Relaxed structures from a DFT study of S substituting for Al at the metastable form of the coincidence interface of Al3Sc(111) with N-terminated wurtzite AlN(000-1)

They can include metastable forms and reference structures, such as a clean host or a free molecule. Learned potentials proposed many of the starting structures, and made any amorphous part.

A slab (Al132N52SSc27, net moment 6.4 μB), relaxed in r2SCAN with the first 42 atoms held:
212
Lattice="11.5584 0 0 -5.7792 10.0099 0 0 0 37.69" pbc="T T F"
N 8.051 0.807 13.53
N -0.331 1.564 13.531
Al 9.42 2.101 13.467
N 8.975 3.933 13.534
N 4.977 0.054 13.588
N 2.796 2.352 13.649
N 5.889 3.166 13.575
N 0.543 4.616 13.584
N 3.635 5.432 13.571
N -1.694 6.969 13.589
N 1.389 7.705 13.645
N 4.478 8.525 13.577
N -3.926 9.286 13.589
N 6.724 6.248 13.651
Al 3.196 0.533 14.184
Al 6.301 1.373 14.181
Al 0.986 2.839 14.209
Al 4.128 3.683 14.192
Al 7.207 4.435 14.203
Al -1.216 5.163 14.187
Al 1.875 5.885 14.189
Al 4.902 6.737 14.185
Al -3.457 7.501 14.184
Al -0.384 8.271 14.18
Al 2.717 9.033 14.196
Al 5.828 9.775 14.185
Al -2.169 7.077 16.733
Al -3.611 9.604 16.727
Al -0.705 9.588 16.729
Al 6.504 2.029 16.802
Al 0.692 2.117 16.83
Sc 3.564 2.085 16.826
Al 5.026 4.549 16.766
Al 7.94 4.536 16.832
Al -0.761 4.61 16.803
Al 2.16 4.64 16.764
Sc 6.538 7.043 16.824
Sc 0.753 7.132 16.829
Al 3.672 7.075 16.76
Al 2.222 9.6 16.828
Al 5.111 9.616 16.797
Sc 9.395 2.08 16.916
N 3.197 0.56 6.543
N 4.081 3.641 6.536
N 1.849 5.937 6.542
N 4.965 6.726 6.502
N -3.476 7.491 6.544
N -0.371 8.258 6.521
N 6.308 1.321 6.554
N 0.954 2.856 6.591
N 7.194 4.409 6.556
N -1.257 5.18 6.567
N 2.743 9.027 6.561
N 5.852 9.805 6.617
Al 5.027 0.025 6.837
N 9.418 2.099 6.815
Al -1.644 6.962 6.844
Al 4.573 8.498 6.846
Al 8.044 0.843 6.875
Al -0.339 1.572 6.861
Al 2.69 2.372 6.864
Al 5.874 3.063 6.859
Al 9.017 3.919 6.876
Al 0.475 4.614 6.851
Al 3.677 5.483 6.854
Al 6.685 6.227 6.853
Al 1.35 7.754 6.86
Al -3.972 9.305 6.879
N 4.938 0.047 8.812
Al 9.409 2.093 8.834
N 2.8 2.338 8.799
N 5.852 3.176 8.799
N 0.547 4.694 8.817
N 3.613 5.412 8.801
N 6.763 6.225 8.794
N -1.725 6.995 8.816
N 1.422 7.725 8.798
N 4.48 8.504 8.818
N -3.885 9.273 8.816
N 8.061 0.767 8.89
N 8.933 3.927 8.89
N -0.35 1.591 8.966
Al 6.275 1.336 9.184
Al 0.999 2.884 9.187
Al -1.245 5.202 9.196
Al 4.957 6.719 9.204
Al -0.378 8.264 9.207
Al 5.85 9.776 9.173
Al 3.201 0.551 9.297
Al 4.082 3.639 9.289
Al 7.175 4.444 9.291
Al 1.856 5.946 9.293
Al -3.467 7.489 9.296
Al 2.735 8.998 9.297
N 3.184 0.56 11.219
N 6.266 1.353 11.15
N 1.027 2.88 11.163
N 4.085 3.642 11.205
N 7.165 4.452 11.204
N -1.225 5.2 11.16
N 1.861 5.949 11.211
N 4.964 6.714 11.17
N -3.479 7.484 11.22
N -0.361 8.263 11.181
N 2.719 8.991 11.211
N 5.865 9.748 11.152
Al 8.03 0.79 11.545
Al -0.316 1.567 11.462
N 9.405 2.106 11.457
Al 4.971 0.05 11.641
Al 8.966 3.957 11.552
Al 0.534 4.645 11.644
Al -1.687 6.975 11.644
Al 4.513 8.511 11.64
Al 2.766 2.359 11.68
Al 5.865 3.14 11.658
Al 3.639 5.439 11.653
Al 6.725 6.234 11.682
Al 1.392 7.724 11.68
Al -3.934 9.283 11.658
Sc 0.756 0.44 19.226
Al 3.627 0.398 19.169
Sc 6.517 0.377 19.223
Al 9.422 0.395 19.203
Al -0.712 2.944 19.206
Al 2.157 2.945 19.172
Al 5.07 2.906 19.154
Al 7.927 2.907 19.205
Sc -2.197 5.431 19.225
Al 0.716 5.419 19.154
Sc 3.619 5.421 19.226
Al 6.493 5.393 19.173
Al -3.597 7.936 19.173
Al -0.732 7.923 19.171
Al 2.206 7.92 19.173
Al 5.073 7.933 19.152
Sc 3.632 8.75 21.549
Al -0.702 1.247 21.57
Al 5.065 1.241 21.555
Al 7.954 1.24 21.564
Al 2.176 1.251 21.562
Sc 6.502 3.748 21.551
Al -2.163 3.759 21.569
Sc 0.733 3.761 21.554
Al 3.617 3.758 21.561
Al 5.065 6.25 21.564
Al -3.608 6.255 21.565
Al -0.717 6.258 21.56
Al 2.183 6.254 21.563
Al 0.735 8.749 21.56
Al -5.04 8.758 21.562
Sc -2.158 8.755 21.554
Al 0.733 2.078 23.924
Sc 3.617 2.085 23.919
Al 6.51 2.08 23.911
Sc 9.403 2.08 23.93
Al -0.708 4.587 23.931
Al 2.18 4.593 23.928
Al 5.061 4.595 23.916
Al 7.956 4.585 23.924
Al -2.155 7.093 23.937
Sc 0.732 7.09 23.932
Al 3.624 7.083 23.924
Sc 6.514 7.088 23.942
Al -3.599 9.588 23.929
Al -0.722 9.582 23.922
Al 2.179 9.582 23.918
Al 5.072 9.587 23.928
Al 5.079 2.933 26.238
Sc 0.737 0.411 26.301
Al 3.623 0.385 26.287
Sc 6.513 0.401 26.253
Al 9.4 0.427 26.309
Al -0.713 2.911 26.288
Al 2.197 2.91 26.302
Al 7.975 2.9 26.289
Sc -2.155 5.411 26.269
Al 0.729 5.433 26.322
Sc 3.623 5.431 26.316
Al 6.519 5.432 26.299
Al -3.572 7.927 26.34
Al -0.722 7.913 26.342
Al 2.175 7.913 26.287
Al 5.074 7.918 26.302
Al 5.11 1.29 28.484
Sc 0.732 3.736 28.634
Sc 6.492 3.748 28.585
Al 9.37 3.732 28.639
Sc 3.63 8.72 28.602
Al -0.694 1.232 28.676
Al 2.175 1.216 28.693
Al 7.967 1.233 28.692
Al 3.654 3.729 28.675
Al -3.538 6.233 28.72
Al -0.686 6.249 28.707
Al 5.049 6.223 28.738
Al 0.784 8.722 28.68
Al -5.021 8.758 28.726
Al 2.121 6.25 28.899
Sc -2.133 8.782 28.858
S -0.359 9.66 30.766
Sc 3.894 1.803 30.935
Al 9.482 2.169 30.913
Al 0.85 2.077 31.005
Al 2.367 4.415 30.998
Al 8.122 4.57 31.008
Al 5.058 9.659 31.04
Al 5.05 4.606 31.057
Al 3.656 6.973 31.112
Sc 6.624 7.043 31.058
Sc 2.134 9.581 31.183
Al -3.88 9.695 31.203

A slab (Al132N52SSc27, net moment 6.4 μB), relaxed in r2SCAN with the first 42 atoms held:
212
Lattice="11.5584 0 0 -5.7792 10.0099 0 0 0 37.69" pbc="T T F"
N 8.051 0.807 13.53
N -0.331 1.564 13.531
Al 9.42 2.101 13.467
N 8.975 3.933 13.534
N 4.977 0.054 13.588
N 2.796 2.352 13.649
N 5.889 3.166 13.575
N 0.543 4.616 13.584
N 3.635 5.432 13.571
N -1.694 6.969 13.589
N 1.389 7.705 13.645
N 4.478 8.525 13.577
N -3.926 9.286 13.589
N 6.724 6.248 13.651
Al 3.196 0.533 14.184
Al 6.301 1.373 14.181
Al 0.986 2.839 14.209
Al 4.128 3.683 14.192
Al 7.207 4.435 14.203
Al -1.216 5.163 14.187
Al 1.875 5.885 14.189
Al 4.902 6.737 14.185
Al -3.457 7.501 14.184
Al -0.384 8.271 14.18
Al 2.717 9.033 14.196
Al 5.828 9.775 14.185
Al -2.169 7.077 16.733
Al -3.611 9.604 16.727
Al -0.705 9.588 16.729
Al 6.504 2.029 16.802
Al 0.692 2.117 16.83
Sc 3.564 2.085 16.826
Al 5.026 4.549 16.766
Al 7.94 4.536 16.832
Al -0.761 4.61 16.803
Al 2.16 4.64 16.764
Sc 6.538 7.043 16.824
Sc 0.753 7.132 16.829
Al 3.672 7.075 16.76
Al 2.222 9.6 16.828
Al 5.111 9.616 16.797
Sc 9.395 2.08 16.916
N 3.197 0.56 6.543
N 4.081 3.641 6.535
N 1.849 5.937 6.541
N 4.965 6.726 6.502
N -3.476 7.491 6.543
N -0.371 8.258 6.522
N 6.308 1.321 6.555
N 0.954 2.855 6.593
N 7.194 4.409 6.556
N -1.257 5.18 6.567
N 2.743 9.027 6.561
N 5.852 9.805 6.62
Al 5.027 0.025 6.837
N 9.418 2.099 6.817
Al -1.644 6.962 6.844
Al 4.573 8.498 6.846
Al 8.044 0.843 6.875
Al -0.339 1.572 6.862
Al 2.69 2.372 6.865
Al 5.875 3.063 6.859
Al 9.017 3.919 6.877
Al 0.475 4.614 6.851
Al 3.678 5.483 6.854
Al 6.685 6.226 6.853
Al 1.351 7.754 6.86
Al -3.972 9.305 6.88
N 4.939 0.047 8.812
Al 9.409 2.093 8.835
N 2.8 2.338 8.8
N 5.852 3.176 8.799
N 0.547 4.694 8.817
N 3.614 5.411 8.801
N 6.763 6.225 8.794
N -1.725 6.995 8.816
N 1.422 7.724 8.798
N 4.479 8.503 8.818
N -3.885 9.273 8.817
N 8.06 0.766 8.89
N 8.933 3.927 8.89
N -0.351 1.591 8.969
Al 6.276 1.336 9.184
Al 0.999 2.884 9.186
Al -1.245 5.202 9.196
Al 4.957 6.719 9.205
Al -0.377 8.264 9.207
Al 5.85 9.776 9.172
Al 3.201 0.551 9.297
Al 4.082 3.639 9.289
Al 7.175 4.444 9.291
Al 1.856 5.946 9.293
Al -3.467 7.489 9.297
Al 2.735 8.997 9.297
N 3.184 0.56 11.219
N 6.266 1.353 11.15
N 1.027 2.88 11.163
N 4.085 3.642 11.205
N 7.165 4.452 11.204
N -1.225 5.199 11.16
N 1.861 5.949 11.211
N 4.964 6.714 11.171
N -3.479 7.484 11.22
N -0.36 8.263 11.181
N 2.719 8.991 11.211
N 5.865 9.748 11.151
Al 8.03 0.79 11.545
Al -0.317 1.567 11.458
N 9.405 2.106 11.456
Al 4.971 0.05 11.641
Al 8.966 3.957 11.552
Al 0.535 4.645 11.644
Al -1.687 6.974 11.644
Al 4.513 8.511 11.639
Al 2.766 2.359 11.68
Al 5.865 3.14 11.658
Al 3.639 5.438 11.653
Al 6.725 6.234 11.682
Al 1.392 7.724 11.68
Al -3.935 9.283 11.657
Sc 0.758 0.441 19.226
Al 3.627 0.4 19.174
Sc 6.515 0.378 19.22
Al 9.421 0.395 19.203
Al -0.711 2.943 19.205
Al 2.16 2.944 19.176
Al 5.07 2.907 19.158
Al 7.926 2.908 19.207
Sc -2.196 5.432 19.22
Al 0.718 5.418 19.152
Sc 3.62 5.42 19.228
Al 6.493 5.393 19.177
Al -3.597 7.937 19.172
Al -0.733 7.924 19.17
Al 2.208 7.921 19.171
Al 5.075 7.933 19.152
Sc 3.631 8.748 21.546
Al -0.702 1.249 21.562
Al 5.063 1.244 21.564
Al 7.95 1.241 21.562
Al 2.18 1.252 21.57
Sc 6.502 3.744 21.566
Al -2.165 3.76 21.562
Sc 0.732 3.763 21.551
Al 3.621 3.752 21.571
Al 5.067 6.245 21.565
Al -3.611 6.254 21.559
Al -0.719 6.257 21.551
Al 2.183 6.252 21.558
Al -5.038 8.761 21.559
Sc -2.157 8.755 21.555
Al 0.732 8.753 21.555
Al 0.737 2.083 23.914
Al 6.512 2.089 23.938
Sc 9.398 2.09 23.919
Al -0.715 4.588 23.918
Al 2.184 4.585 23.92
Al 5.079 4.578 23.948
Al 7.951 4.585 23.93
Al -2.161 7.089 23.924
Sc 0.727 7.088 23.922
Al 3.63 7.076 23.91
Sc 6.518 7.082 23.935
Al -3.593 9.588 23.927
Al -0.716 9.591 23.928
Al 2.169 9.595 23.908
Al 5.078 9.589 23.904
Sc 3.633 2.08 23.964
Al 9.396 0.44 26.247
Sc 0.739 0.406 26.264
Sc 6.506 0.419 26.255
Al -0.732 2.916 26.286
Al 2.18 2.91 26.299
Al 7.945 2.946 26.338
Sc -2.146 5.423 26.252
Al 0.728 5.43 26.294
Sc 3.622 5.416 26.278
Al 6.519 5.4 26.348
Al -3.597 7.914 26.334
Al -0.726 7.922 26.319
Al 2.158 7.917 26.252
Al 5.079 7.913 26.275
Al 3.635 0.405 26.357
Al 5.098 2.924 26.39
Sc 3.579 8.797 28.534
Al -0.659 1.217 28.571
Al 8.014 1.324 28.565
Sc 0.706 3.743 28.618
Al 2.219 6.214 28.62
Al 0.721 8.669 28.56
Al 2.148 1.219 28.676
Al 3.612 3.744 28.689
Al -2.171 3.781 28.659
Al -0.749 6.249 28.671
Al -3.572 6.266 28.654
Al 5.024 6.28 28.655
Al -5.055 8.762 28.693
Al 5.171 1.205 28.839
Sc -2.158 8.765 28.829
Sc 6.521 3.809 29.071
Al 9.496 1.994 30.739
Al 0.776 7.025 30.788
Sc 1.712 9.846 30.919
Al 0.66 1.989 30.981
Sc 3.505 2.084 31
Sc 6.534 6.901 30.997
Al 3.506 7.275 30.998
Al 4.995 9.565 30.984
Al 1.963 4.561 31.1
Al 4.492 4.867 31.079
Al -3.87 9.661 31.158
S 6.575 4.432 31.718

A slab (Al132N52SSc27, net moment 6.4 μB), relaxed in r2SCAN with the first 42 atoms held:
212
Lattice="11.5584 0 0 -5.7792 10.0099 0 0 0 37.69" pbc="T T F"
N 8.051 0.807 13.53
N -0.331 1.564 13.531
Al 9.42 2.101 13.467
N 8.975 3.933 13.534
N 4.977 0.054 13.588
N 2.796 2.352 13.649
N 5.889 3.166 13.575
N 0.543 4.616 13.584
N 3.635 5.432 13.571
N -1.694 6.969 13.589
N 1.389 7.705 13.645
N 4.478 8.525 13.577
N -3.926 9.286 13.589
N 6.724 6.248 13.651
Al 3.196 0.533 14.184
Al 6.301 1.373 14.181
Al 0.986 2.839 14.209
Al 4.128 3.683 14.192
Al 7.207 4.435 14.203
Al -1.216 5.163 14.187
Al 1.875 5.885 14.189
Al 4.902 6.737 14.185
Al -3.457 7.501 14.184
Al -0.384 8.271 14.18
Al 2.717 9.033 14.196
Al 5.828 9.775 14.185
Al -2.169 7.077 16.733
Al -3.611 9.604 16.727
Al -0.705 9.588 16.729
Al 6.504 2.029 16.802
Al 0.692 2.117 16.83
Sc 3.564 2.085 16.826
Al 5.026 4.549 16.766
Al 7.94 4.536 16.832
Al -0.761 4.61 16.803
Al 2.16 4.64 16.764
Sc 6.538 7.043 16.824
Sc 0.753 7.132 16.829
Al 3.672 7.075 16.76
Al 2.222 9.6 16.828
Al 5.111 9.616 16.797
Sc 9.395 2.08 16.916
N 3.197 0.56 6.543
N 4.081 3.641 6.535
N 1.849 5.937 6.541
N 4.965 6.726 6.502
N -3.476 7.491 6.543
N -0.372 8.258 6.521
N 6.308 1.322 6.554
N 0.954 2.855 6.594
N 7.194 4.409 6.556
N -1.257 5.18 6.567
N 2.743 9.027 6.561
N 5.851 9.805 6.621
Al 5.027 0.026 6.837
N 9.418 2.099 6.817
Al -1.645 6.962 6.844
Al 4.572 8.498 6.847
Al 8.044 0.843 6.875
Al -0.34 1.572 6.862
Al 2.69 2.372 6.865
Al 5.874 3.063 6.859
Al 9.017 3.919 6.877
Al 0.475 4.614 6.851
Al 3.677 5.483 6.854
Al 6.685 6.227 6.853
Al 1.35 7.754 6.86
Al -3.972 9.305 6.88
N 4.939 0.047 8.811
Al 9.408 2.093 8.836
N 2.8 2.338 8.8
N 5.852 3.176 8.799
N 0.547 4.695 8.817
N 3.613 5.411 8.801
N 6.762 6.225 8.794
N -1.725 6.995 8.816
N 1.421 7.725 8.798
N 4.479 8.503 8.818
N -3.885 9.273 8.817
N 8.06 0.767 8.89
N 8.932 3.927 8.89
N -0.352 1.591 8.97
Al 6.275 1.336 9.185
Al 0.999 2.885 9.185
Al -1.245 5.202 9.197
Al 4.957 6.719 9.205
Al -0.378 8.264 9.207
Al 5.85 9.776 9.171
Al 3.201 0.551 9.297
Al 4.082 3.639 9.289
Al 7.175 4.444 9.291
Al 1.856 5.946 9.293
Al -3.467 7.489 9.297
Al 2.735 8.998 9.297
N 3.184 0.56 11.219
N 6.266 1.353 11.15
N 1.027 2.88 11.163
N 4.085 3.642 11.205
N 7.165 4.453 11.204
N -1.225 5.2 11.16
N 1.861 5.949 11.211
N 4.963 6.714 11.171
N -3.479 7.484 11.22
N -0.361 8.263 11.181
N 2.719 8.991 11.211
N 5.865 9.747 11.151
Al 8.03 0.789 11.546
Al -0.317 1.567 11.456
N 9.405 2.106 11.456
Al 4.971 0.05 11.642
Al 8.966 3.957 11.552
Al 0.534 4.645 11.644
Al -1.687 6.975 11.644
Al 4.513 8.511 11.639
Al 2.766 2.359 11.68
Al 5.865 3.14 11.658
Al 3.638 5.439 11.653
Al 6.725 6.234 11.682
Al 1.392 7.724 11.681
Al -3.935 9.283 11.657
Sc 0.757 0.442 19.224
Al 3.626 0.397 19.172
Sc 6.516 0.377 19.219
Al 9.421 0.396 19.204
Al -0.711 2.944 19.208
Al 2.159 2.945 19.176
Al 5.069 2.905 19.154
Al 7.928 2.906 19.205
Sc -2.196 5.428 19.226
Al 0.718 5.418 19.156
Sc 3.62 5.42 19.226
Al 6.493 5.391 19.172
Al -3.596 7.936 19.172
Al -0.732 7.922 19.173
Al 2.205 7.919 19.174
Al 5.073 7.934 19.152
Sc 6.502 3.746 21.549
Al 5.064 1.241 21.556
Al 7.952 1.241 21.562
Al -0.704 1.253 21.569
Al 2.18 1.254 21.562
Al -2.163 3.761 21.574
Sc 0.732 3.76 21.561
Al 3.617 3.755 21.563
Al 2.182 6.25 21.562
Al 5.063 6.245 21.562
Al -3.606 6.251 21.562
Al -0.717 6.257 21.56
Al 0.732 8.749 21.558
Sc 3.633 8.749 21.551
Al -5.041 8.761 21.559
Sc -2.163 8.752 21.56
Al 0.733 2.089 23.948
Sc 3.616 2.079 23.936
Al 6.512 2.081 23.902
Sc 9.404 2.085 23.938
Al -0.71 4.59 23.945
Al 2.177 4.584 23.923
Al 5.064 4.583 23.916
Al 7.962 4.587 23.928
Al -2.155 7.081 23.931
Sc 0.731 7.082 23.942
Al 3.626 7.068 23.902
Sc 6.519 7.091 23.928
Al -3.597 9.591 23.944
Al -0.723 9.581 23.919
Al 2.173 9.585 23.9
Al 5.076 9.593 23.926
Sc 6.524 0.425 26.206
Sc 0.718 0.425 26.289
Al 3.633 0.396 26.33
Al 9.395 0.423 26.289
Al -0.705 2.948 26.327
Al 2.173 2.918 26.338
Al 5.061 2.903 26.278
Al 7.992 2.923 26.303
Sc -2.155 5.419 26.31
Sc 3.642 5.404 26.275
Al 6.533 5.454 26.291
Al -3.554 7.934 26.322
Al -0.729 7.926 26.335
Al 2.181 7.908 26.269
Al 5.073 7.917 26.273
Al 0.734 5.428 26.354
Sc 6.515 3.778 28.546
Al 0.744 8.641 28.504
Al 5.18 1.218 28.644
Al 2.222 1.27 28.645
Al 10.666 1.357 28.643
Al 2.276 6.198 28.641
Sc 3.645 8.744 28.609
Al 6.541 8.684 28.566
Al 7.917 1.21 28.66
Al 3.667 3.721 28.712
Al 5.073 6.26 28.684
Sc 0.744 3.747 28.807
Al 9.371 3.743 28.829
Al -0.734 6.242 28.751
Al -3.553 6.286 28.75
Sc -2.125 8.822 29.038
Al 0.527 0.37 30.667
Al 0.85 6.467 30.893
Al 9.265 0.457 30.978
Sc 3.788 1.765 31.006
Al 6.81 2.262 31.028
Al 7.831 4.8 31.047
Al 3.538 7.055 30.982
Sc 6.516 7.338 31.021
Al 2.489 4.438 31.115
Al 5.12 4.654 31.097
Sc 0.583 9.459 31.15
S -1.839 9.332 31.61

A slab (Al133N52Sc27, net moment 5.8 μB), relaxed in r2SCAN with the first 42 atoms held:
212
Lattice="11.5584 0 0 -5.7792 10.0099 0 0 0 37.69" pbc="T T F"
N 8.051 0.807 13.53
N -0.331 1.564 13.531
Al 9.42 2.101 13.467
N 8.975 3.933 13.534
N 4.977 0.054 13.588
N 2.796 2.352 13.649
N 5.889 3.166 13.575
N 0.543 4.616 13.584
N 3.635 5.432 13.571
N -1.694 6.969 13.589
N 1.389 7.705 13.645
N 4.478 8.525 13.577
N -3.926 9.286 13.589
N 6.724 6.248 13.651
Al 3.196 0.533 14.184
Al 6.301 1.373 14.181
Al 0.986 2.839 14.209
Al 4.128 3.683 14.192
Al 7.207 4.435 14.203
Al -1.216 5.163 14.187
Al 1.875 5.885 14.189
Al 4.902 6.737 14.185
Al -3.457 7.501 14.184
Al -0.384 8.271 14.18
Al 2.717 9.033 14.196
Al 5.828 9.775 14.185
Al -2.169 7.077 16.733
Al -3.611 9.604 16.727
Al -0.705 9.588 16.729
Al 6.504 2.029 16.802
Al 0.692 2.117 16.83
Sc 3.564 2.085 16.826
Al 5.026 4.549 16.766
Al 7.94 4.536 16.832
Al -0.761 4.61 16.803
Al 2.16 4.64 16.764
Sc 6.538 7.043 16.824
Sc 0.753 7.132 16.829
Al 3.672 7.075 16.76
Al 2.222 9.6 16.828
Al 5.111 9.616 16.797
Sc 9.395 2.08 16.916
N 3.197 0.56 6.543
N 4.081 3.641 6.535
N 1.849 5.937 6.541
N 4.964 6.726 6.503
N -3.476 7.491 6.543
N -0.372 8.258 6.521
N 6.308 1.322 6.555
N 0.954 2.855 6.592
N 7.194 4.409 6.556
N -1.257 5.18 6.568
N 2.742 9.027 6.561
N 5.851 9.805 6.619
Al 5.026 0.026 6.837
N 9.418 2.099 6.817
Al -1.645 6.962 6.844
Al 4.572 8.498 6.847
Al 8.044 0.843 6.875
Al -0.34 1.572 6.861
Al 2.689 2.372 6.865
Al 5.874 3.063 6.859
Al 9.017 3.919 6.877
Al 0.475 4.614 6.851
Al 3.677 5.483 6.854
Al 6.685 6.227 6.853
Al 1.35 7.754 6.86
Al -3.972 9.305 6.879
N 4.938 0.047 8.811
Al 9.409 2.093 8.836
N 2.8 2.338 8.799
N 5.852 3.176 8.799
N 0.547 4.694 8.817
N 3.613 5.411 8.801
N 6.763 6.225 8.795
N -1.725 6.995 8.816
N 1.421 7.725 8.798
N 4.479 8.504 8.818
N -3.885 9.273 8.816
N 8.06 0.766 8.89
N 8.932 3.927 8.89
N -0.351 1.591 8.972
Al 6.275 1.336 9.184
Al 0.999 2.885 9.187
Al -1.246 5.202 9.196
Al 4.957 6.719 9.204
Al -0.378 8.264 9.207
Al 5.85 9.776 9.173
Al 3.201 0.551 9.297
Al 4.082 3.639 9.289
Al 7.175 4.444 9.291
Al 1.856 5.946 9.293
Al -3.468 7.489 9.297
Al 2.735 8.998 9.297
N 6.266 1.353 11.15
N 3.183 0.56 11.219
N 1.027 2.881 11.163
N 4.085 3.642 11.205
N 7.164 4.453 11.204
N -1.225 5.2 11.16
N 1.861 5.949 11.211
N 4.963 6.714 11.171
N -3.479 7.484 11.22
N -0.361 8.263 11.181
N 2.719 8.991 11.211
N 5.865 9.747 11.152
Al 8.03 0.789 11.546
Al -0.318 1.567 11.455
N 9.405 2.106 11.456
Al 4.971 0.05 11.641
Al 8.966 3.957 11.552
Al 0.534 4.646 11.644
Al -1.687 6.975 11.644
Al 4.513 8.511 11.64
Al 2.766 2.359 11.68
Al 5.865 3.14 11.658
Al 3.638 5.439 11.653
Al 6.724 6.234 11.682
Al 1.392 7.724 11.68
Al -3.935 9.283 11.658
Sc 0.756 0.44 19.226
Al 3.627 0.398 19.17
Sc 6.516 0.377 19.221
Al 9.42 0.395 19.203
Al -0.711 2.943 19.208
Al 2.158 2.944 19.175
Al 5.069 2.905 19.154
Al 7.926 2.906 19.204
Sc -2.196 5.428 19.227
Al 0.717 5.418 19.155
Sc 3.619 5.419 19.227
Al 6.494 5.391 19.171
Al -3.596 7.935 19.17
Al -0.732 7.921 19.172
Al 2.205 7.92 19.173
Al 5.072 7.933 19.151
Sc 6.502 3.747 21.549
Sc 3.632 8.748 21.546
Sc -2.162 8.753 21.549
Al 5.067 1.241 21.558
Al 7.952 1.24 21.567
Al -0.706 1.251 21.57
Al 2.178 1.253 21.562
Al -2.163 3.759 21.576
Sc 0.73 3.762 21.559
Al 3.616 3.753 21.564
Al -3.605 6.25 21.562
Al 5.064 6.247 21.56
Al -0.718 6.257 21.561
Al 2.18 6.252 21.565
Al -5.042 8.76 21.557
Al 0.733 8.753 21.563
Al 0.733 2.091 23.941
Sc 3.615 2.079 23.934
Al 6.512 2.078 23.91
Sc 9.406 2.081 23.938
Al 2.169 4.585 23.932
Al 5.065 4.58 23.919
Al 7.962 4.58 23.928
Al -2.155 7.08 23.93
Sc 0.729 7.085 23.941
Al 3.622 7.076 23.914
Sc 6.515 7.086 23.921
Al -3.603 9.59 23.925
Al -0.718 9.582 23.916
Al 2.172 9.588 23.911
Al 5.068 9.592 23.927
Al -0.709 4.583 23.951
Sc 6.503 0.415 26.248
Sc 0.729 0.414 26.292
Al 3.616 0.423 26.305
Al 9.402 0.427 26.3
Al -0.699 2.932 26.344
Al 2.164 2.933 26.31
Al 5.057 2.905 26.274
Al 7.983 2.905 26.299
Sc -2.135 5.413 26.32
Al 0.739 5.435 26.348
Sc 3.635 5.419 26.275
Al 6.537 5.412 26.282
Al -3.592 7.906 26.276
Al -0.703 7.912 26.321
Al 2.163 7.92 26.283
Al 5.073 7.918 26.275
Sc 6.502 3.702 28.56
Al 2.237 6.243 28.647
Sc -2.226 8.748 28.621
Sc 3.627 8.75 28.57
Al 5.074 1.181 28.732
Al 7.936 1.23 28.661
Al 2.131 1.266 28.683
Al 3.635 3.789 28.681
Al -3.54 6.184 28.689
Al 5.105 6.23 28.657
Al 6.497 8.749 28.655
Al 0.696 8.783 28.696
Al 10.805 1.269 28.789
Al -2.128 3.684 28.819
Sc 0.763 3.774 28.764
Al -0.701 6.302 28.884
Al 6.442 1.99 31.004
Sc 3.535 2.182 31.02
Al 7.872 4.484 31.01
Al 5.128 4.631 31.036
Al 3.867 7.071 31.029
Sc 6.715 7.089 31.003
Al 1.152 7.155 30.961
Al 5.085 9.468 30.994
Al -3.747 9.745 30.965
Al 2.227 9.694 30.966
Al 2.387 4.778 31.116
Sc -0.696 9.42 31.273
